Relaxed structures from a DFT study of the recoil ejection of Cl from the surface of Si0.5Ge0.5(100)-(2×1), with one Cl on each dimer atom

They can include metastable forms, forms that only their symmetry keeps from distorting, and reference structures, such as a clean host or a free molecule. Many lattices were held, and may come from another functional. Learned potentials proposed many of the starting structures, and made any amorphous part.

A slab (8 Cl, 28 Ge, 16 H and 28 Si atoms), relaxed in r2SCAN with the first 32 atoms held:
80
Lattice="11.0667 0 0 0 11.0667 0 0 0 25.2" pbc="T T F"
H 3.596 0.844 2.008
H 9.13 0.837 2.006
H 4.705 1.918 2.013
H 10.255 1.961 2.027
H 0.814 3.579 2.035
H 6.37 3.603 2.013
H 1.926 4.693 2.019
H 7.489 4.716 2.039
H 9.122 6.337 2.039
H 3.593 6.367 2
H 4.722 7.495 2.027
H 10.248 7.492 2.04
H 0.82 9.111 2.042
H 6.348 9.117 2.04
H 1.931 10.231 2.012
H 7.464 10.232 2.009
Ge 2.767 0 2.954
Ge 8.3 0 2.954
Si 0 2.767 2.954
Ge 5.533 2.767 2.954
Ge 2.767 5.533 2.954
Si 8.3 5.533 2.954
Si 0 8.3 2.954
Si 5.533 8.3 2.954
Si 1.383 1.383 4.337
Ge 6.917 1.383 4.337
Si 4.15 4.15 4.337
Ge 9.683 4.15 4.337
Si 1.383 6.917 4.337
Si 6.917 6.917 4.337
Ge 4.15 9.683 4.337
Ge 9.683 9.683 4.337
Si 2.724 2.806 5.667
Si 0.048 5.514 5.697
Ge 5.536 5.533 5.717
Ge 2.753 8.28 5.735
Si 8.258 8.3 5.681
Si 5.546 11.048 5.709
Ge 0.002 0.044 5.757
Ge 8.331 2.743 5.78
Ge 4.114 1.383 6.987
Ge 9.659 6.897 6.987
Si 1.365 4.125 7.12
Si 6.938 4.165 7.062
Si 1.401 9.703 7.06
Si 9.715 1.402 7.216
Ge 4.163 6.923 7.209
Ge 6.904 9.665 7.156
Ge 5.537 2.774 8.367
Si 8.278 5.54 8.375
Ge 11.054 8.321 8.365
Si 2.768 11.055 8.376
Si 0.035 2.765 8.564
Ge 2.729 5.492 8.589
Si 5.537 8.306 8.631
Ge 8.338 11.06 8.613
Si 1.434 1.296 9.824
Si 6.969 6.846 9.847
Si 4.104 9.768 9.846
Ge 6.834 1.415 9.926
Ge 4.219 4.099 9.932
Ge 9.654 4.227 9.862
Ge 1.295 6.963 9.918
Si 9.774 9.629 9.896
Si 5.014 0.444 11.127
Ge 3.271 2.182 11.109
Ge 7.759 3.326 11.128
Si 6.038 5.096 11.123
Si 10.549 6.035 11.148
Ge 8.815 7.779 11.086
Ge 2.246 8.88 11.09
Si 0.48 10.609 11.078
Cl 11.05 0.068 12.993
Cl 5.554 5.623 13.038
Cl 5.497 11.002 13.046
Cl 2.718 2.684 13.144
Cl 11.012 5.539 13.074
Cl 8.259 8.315 13.113
Cl 2.754 8.396 13.142
Cl 8.271 2.845 13.179
